Relaxed structures: P63/mcm Zr5Si3(0001) on P6/mmm YSi2(11-20)

1 cell of Zr5Si3(0001) on 2 of YSi2(11-20), with [2-1-10] along [0001]; the film is strained by +1.8% and −0.4% in the plane and −0.3% along its normal. The learned potential PET-MAD placed the film on the substrate, for up to three pairs of terminations. DFT then relaxed up to 6 Å on each side of the interface, with the rest of the substrate held and the rest of the film rigid, and the same atoms of each slab alone.

The interface (39 Si, 12 Y and 25 Zr atoms), relaxed in r2SCAN+rVV10:
76
Lattice="-7.9507 0 0 -3.9753 -7.0437 0 0 0 38.4" pbc="T T F"
Si -9.939 -5.813 7.224
Si -5.964 -5.813 7.224
Si -5.966 -1.216 7.227
Si -1.991 -1.216 7.227
Y -7.955 -3.51 7.493
Y -3.98 -3.51 7.493
Y -7.954 -7.038 9.282
Y -3.978 -7.038 9.282
Si -9.941 -4.719 9.308
Si -5.965 -4.719 9.308
Si -5.967 -2.314 9.311
Si -1.992 -2.314 9.311
Si -9.94 -5.877 11.326
Si -5.964 -5.877 11.326
Y -7.952 -3.519 11.338
Y -3.977 -3.519 11.338
Si -5.96 -1.16 11.329
Si -1.984 -1.16 11.329
Y -8.019 -7.038 13.247
Y -11.845 -7.035 13.267
Si -9.935 -4.513 13.284
Si -5.962 -2.386 13.324
Si -5.988 -4.761 13.363
Si -1.967 -2.102 13.631
Si -5.975 -6.425 15.195
Y -4.052 -3.53 15.203
Si -9.849 -5.708 15.3
Y -7.859 -3.514 15.306
Si -5.942 -1.114 15.306
Si -1.973 -1.845 16.337
Si -5.93 -4.951 17.045
Y -11.73 -6.75 17.101
Y -4.004 -0.107 17.179
Si -9.96 -4.261 17.366
Si -6.194 -2.096 17.586
Si -7.739 -4.507 18.357
Zr -4.288 -3.732 18.736
Zr -8.785 -2.029 18.736
Si -3.798 -6.336 20.158
Zr -5.677 -1.094 20.202
Zr -6.559 -6.245 20.284
Zr -9.596 -4.611 20.276
Si -6.979 -3.493 20.44
Si -3.085 -1.939 20.358
Zr -4.579 -4.005 21.607
Zr -8.608 -1.589 21.608
Si -6.16 -2.026 22.946
Zr -10.599 -6.324 22.983
Si -5.502 -6.318 23.029
Zr -7.576 -4.531 23.039
Si -2.188 -3.555 22.983
Zr -3.622 -1.037 23.02
Zr -4.615 -3.972 24.385
Zr -8.592 -1.614 24.386
Zr -6.588 -6.315 25.769
Si -3.732 -6.316 25.767
Zr -9.606 -4.516 25.767
Si -7.05 -3.578 25.769
Si -3.073 -2.01 25.769
Zr -5.632 -1.074 25.769
Zr -4.613 -3.972 27.168
Zr -8.589 -1.615 27.168
Zr -10.581 -6.314 28.493
Zr -7.567 -4.511 28.499
Zr -3.594 -1.073 28.497
Si -5.478 -6.316 28.571
Si -2.187 -3.572 28.569
Si -6.161 -2.014 28.564
Zr -4.616 -3.961 30.084
Zr -8.588 -1.628 30.085
Zr -6.621 -6.316 31.162
Si -3.707 -6.316 31.163
Zr -9.608 -4.533 31.179
Si -7.076 -3.63 31.206
Si -3.101 -1.96 31.201
Zr -5.633 -1.051 31.175

The strained slab of P63/mcm Zr5Si3(0001) alone (15 Si and 25 Zr atoms), relaxed in r2SCAN+rVV10:
40
Lattice="-7.9507 0 0 -3.9753 -7.0437 0 0 0 25.6" pbc="T T F"
Zr -4.549 -3.944 6.617
Zr -8.597 -1.654 6.617
Si -3.763 -6.31 7.831
Si -7.022 -3.547 7.847
Si -3.039 -2.04 7.905
Zr -9.594 -4.527 8.117
Zr -5.646 -1.091 8.147
Zr -6.562 -6.297 8.173
Zr -4.62 -3.971 9.349
Zr -8.573 -1.583 9.349
Zr -10.588 -6.297 10.745
Si -2.182 -3.55 10.748
Si -5.498 -6.293 10.792
Zr -7.557 -4.476 10.751
Si -6.147 -1.978 10.782
Zr -3.597 -1.038 10.769
Zr -4.61 -3.955 12.14
Zr -8.586 -1.597 12.141
Zr -6.583 -6.298 13.524
Si -3.727 -6.299 13.522
Zr -9.6 -4.499 13.522
Si -7.044 -3.561 13.524
Si -3.068 -1.993 13.524
Zr -5.627 -1.057 13.524
Zr -4.607 -3.955 14.923
Zr -8.584 -1.598 14.924
Zr -10.575 -6.297 16.249
Si -5.472 -6.299 16.326
Zr -7.562 -4.494 16.255
Si -2.181 -3.555 16.325
Si -6.156 -1.997 16.319
Zr -3.589 -1.056 16.252
Zr -4.611 -3.944 17.839
Zr -8.582 -1.611 17.84
Zr -6.616 -6.3 18.917
Si -3.702 -6.299 18.918
Zr -9.602 -4.516 18.934
Zr -5.628 -1.034 18.93
Si -7.07 -3.613 18.962
Si -3.095 -1.943 18.956

The interface (39 Si, 12 Y and 25 Zr atoms), relaxed in r2SCAN+rVV10:
76
Lattice="-7.9507 0 0 -3.9753 -7.0437 0 0 0 38.4" pbc="T T F"
Si -9.939 -5.813 6.659
Si -5.964 -5.813 6.659
Si -5.966 -1.216 6.663
Si -1.991 -1.216 6.663
Y -7.955 -3.51 6.928
Y -3.98 -3.51 6.928
Y -7.954 -7.038 8.717
Y -3.978 -7.038 8.717
Si -9.941 -4.719 8.743
Si -5.965 -4.719 8.743
Si -5.967 -2.314 8.746
Si -1.992 -2.314 8.746
Si -9.94 -5.877 10.761
Si -5.964 -5.877 10.761
Y -7.952 -3.519 10.773
Y -3.977 -3.519 10.773
Si -5.96 -1.16 10.764
Si -1.984 -1.16 10.764
Y -7.943 -7.035 12.747
Si -1.974 -2.378 12.748
Y -0.006 -0.004 12.749
Si -9.936 -4.701 12.772
Si -5.969 -4.643 12.759
Si -5.98 -2.304 12.831
Y -3.929 -3.565 14.683
Si -1.983 -1.105 14.72
Si -9.947 -5.96 14.767
Si -5.995 -5.78 14.791
Y -7.992 -3.559 14.795
Si -5.952 -1.339 14.996
Y -3.989 -6.973 16.605
Si -2.045 -2.286 16.736
Y -7.984 -7.036 16.752
Si -9.94 -4.696 16.847
Si -6.128 -4.813 17.016
Si -6.716 -2.425 17.33
Zr -4.149 -3.345 18.009
Si -10.661 -5.346 19.255
Zr -9.099 -2.673 19.319
Zr -5.296 -6.188 19.495
Si -3.389 -0.997 19.541
Si -6.551 -3.735 19.563
Zr -6.191 -1.017 19.555
Zr -8.241 -5.638 20.606
Zr -4.107 -3.352 20.807
Si -5.769 -5.237 22.133
Si -9.668 -3.687 22.148
Zr -11.123 -6.198 22.179
Zr -7.132 -2.715 22.209
Si -5.035 -0.938 22.161
Zr -2.207 -0.938 22.188
Zr -8.169 -5.646 23.524
Zr -4.177 -3.285 23.55
Zr -5.204 -6.192 24.936
Si -10.599 -5.255 24.939
Si -6.622 -3.686 24.939
Zr -9.181 -2.751 24.939
Zr -6.162 -0.948 24.939
Si -3.306 -0.949 24.936
Zr -8.164 -5.65 26.322
Zr -4.189 -3.29 26.323
Zr -11.123 -6.178 27.701
Si -5.758 -5.261 27.727
Si -9.689 -3.701 27.717
Zr -7.142 -2.751 27.693
Zr -2.212 -0.951 27.696
Si -5.062 -0.924 27.722
Zr -4.189 -3.289 29.039
Zr -8.171 -5.641 29.279
Zr -5.203 -6.207 30.319
Zr -9.174 -2.714 30.311
Zr -6.208 -0.941 30.299
Si -3.353 -1.007 30.441
Si -10.638 -5.187 30.481
Si -6.56 -3.668 30.461
Zr -4.185 -3.273 31.768

The strained slab of P63/mcm Zr5Si3(0001) alone (15 Si and 25 Zr atoms), relaxed in r2SCAN+rVV10:
40
Lattice="-7.9507 0 0 -3.9753 -7.0437 0 0 0 26.88" pbc="T T F"
Zr -4.222 -3.231 6.596
Si -10.691 -5.194 7.829
Si -6.619 -3.624 7.861
Si -3.343 -0.956 7.876
Zr -5.269 -6.152 8.066
Zr -9.215 -2.706 8.068
Zr -6.207 -0.895 8.098
Zr -8.215 -5.615 9.076
Zr -4.214 -3.247 9.297
Zr -11.15 -6.137 10.657
Si -5.803 -5.21 10.665
Si -9.72 -3.661 10.672
Zr -7.18 -2.703 10.669
Si -5.095 -0.889 10.681
Zr -2.25 -0.906 10.673
Zr -8.214 -5.612 12.04
Zr -4.222 -3.254 12.049
Zr -5.245 -6.159 13.441
Si -10.64 -5.221 13.443
Si -6.664 -3.653 13.443
Zr -9.222 -2.717 13.443
Zr -6.203 -0.914 13.443
Si -3.347 -0.915 13.441
Zr -8.205 -5.616 14.826
Zr -4.231 -3.256 14.827
Zr -11.164 -6.144 16.206
Si -5.8 -5.227 16.231
Si -9.73 -3.667 16.221
Zr -7.183 -2.717 16.197
Si -5.104 -0.89 16.226
Zr -2.253 -0.917 16.201
Zr -4.23 -3.255 17.544
Zr -8.212 -5.607 17.784
Zr -5.245 -6.173 18.823
Zr -9.215 -2.68 18.815
Zr -6.25 -0.907 18.803
Si -3.395 -0.973 18.945
Si -10.68 -5.153 18.985
Si -6.601 -3.634 18.965
Zr -4.226 -3.239 20.272

The interface (39 Si, 12 Y and 25 Zr atoms), relaxed in r2SCAN+rVV10:
76
Lattice="-7.9507 0 0 -3.9753 -7.0437 0 0 0 38.4" pbc="T T F"
Si -9.939 -5.813 6.907
Si -5.964 -5.813 6.907
Si -5.966 -1.216 6.911
Si -1.991 -1.216 6.911
Y -7.955 -3.51 7.176
Y -3.98 -3.51 7.176
Y -7.954 -7.038 8.966
Y -3.978 -7.038 8.966
Si -9.941 -4.719 8.991
Si -5.965 -4.719 8.991
Si -5.967 -2.314 8.994
Si -1.992 -2.314 8.994
Si -9.94 -5.877 11.01
Si -5.964 -5.877 11.01
Y -7.952 -3.519 11.022
Y -3.977 -3.519 11.022
Si -5.96 -1.16 11.012
Si -1.984 -1.16 11.012
Y -7.953 -7.042 12.992
Y -3.978 -7.039 12.996
Si -9.932 -4.677 13.027
Si -5.96 -4.686 13.024
Si -5.958 -2.353 13.027
Si -1.979 -2.366 13.02
Si -9.923 -5.933 14.988
Si -1.998 -1.107 14.982
Si -5.944 -5.745 15.099
Y -7.974 -3.51 15.087
Y -3.979 -3.515 15.064
Si -5.941 -1.288 15.099
Y -7.935 -6.967 16.779
Y -7.926 -0.071 16.763
Si -9.977 -4.736 17.064
Si -2.051 -2.302 17.058
Si -5.874 -4.741 17.509
Si -5.884 -2.262 17.504
Zr -8.222 -3.504 18.808
Si -8.911 -6.165 19.345
Zr -3.497 -5.138 19.281
Zr -3.505 -1.884 19.287
Si -0.969 -0.839 19.347
Si -5.575 -3.513 19.643
Zr -6.466 -5.918 20.246
Zr -6.466 -1.1 20.224
Si -7.261 -3.512 21.725
Si -4.04 -6.296 21.865
Zr -9.413 -5.27 21.914
Zr -1.458 -1.746 21.919
Si -4.048 -0.725 21.873
Zr -4.428 -3.514 22.049
Zr -6.472 -5.829 23.221
Zr -6.475 -1.188 23.221
Si -8.902 -6.256 24.663
Zr -3.51 -5.321 24.663
Zr -8.442 -3.518 24.663
Si -5.586 -3.519 24.66
Zr -3.508 -1.719 24.66
Si -0.953 -0.781 24.663
Zr -6.469 -5.86 26.047
Zr -6.468 -1.176 26.046
Si -4.037 -6.256 27.428
Zr -9.43 -5.323 27.429
Si -7.35 -3.519 27.426
Zr -4.493 -3.518 27.432
Zr -1.476 -1.711 27.43
Si -4.038 -0.78 27.43
Zr -6.47 -5.859 28.823
Zr -6.471 -1.176 28.821
Zr -3.509 -5.301 30.046
Zr -8.471 -3.518 30.033
Zr -3.507 -1.733 30.047
Si -8.88 -6.303 30.262
Si -5.652 -3.517 30.253
Si -0.929 -0.734 30.265
Zr -6.465 -5.857 31.546
Zr -6.464 -1.176 31.545

The strained slab of P63/mcm Zr5Si3(0001) alone (15 Si and 25 Zr atoms), relaxed in r2SCAN+rVV10:
40
Lattice="-7.9507 0 0 -3.9753 -7.0437 0 0 0 25.6" pbc="T T F"
Si -8.907 -6.201 6.589
Si -5.503 -3.522 6.604
Si -0.971 -0.861 6.557
Zr -3.513 -5.378 6.677
Zr -8.364 -3.532 6.683
Zr -3.529 -1.674 6.682
Zr -6.422 -5.873 7.733
Zr -6.465 -1.181 7.733
Si -4.019 -6.274 9.29
Zr -9.415 -5.295 9.317
Si -7.305 -3.526 9.287
Zr -4.474 -3.518 9.325
Zr -1.449 -1.71 9.313
Si -4.036 -0.752 9.281
Zr -6.451 -5.855 10.678
Zr -6.461 -1.179 10.679
Si -8.887 -6.26 12.078
Zr -3.495 -5.324 12.078
Zr -8.427 -3.521 12.078
Si -5.571 -3.522 12.075
Zr -3.493 -1.722 12.075
Si -0.938 -0.785 12.078
Zr -6.454 -5.863 13.462
Zr -6.453 -1.179 13.461
Si -4.022 -6.259 14.843
Zr -9.414 -5.327 14.844
Si -7.335 -3.522 14.841
Zr -4.478 -3.521 14.847
Zr -1.461 -1.714 14.845
Si -4.023 -0.783 14.844
Zr -6.455 -5.863 16.238
Zr -6.456 -1.179 16.236
Zr -8.455 -3.522 17.448
Zr -3.494 -5.305 17.461
Zr -3.492 -1.736 17.461
Si -8.864 -6.306 17.677
Si -5.637 -3.52 17.668
Si -0.914 -0.737 17.679
Zr -6.449 -5.86 18.961
Zr -6.449 -1.179 18.96
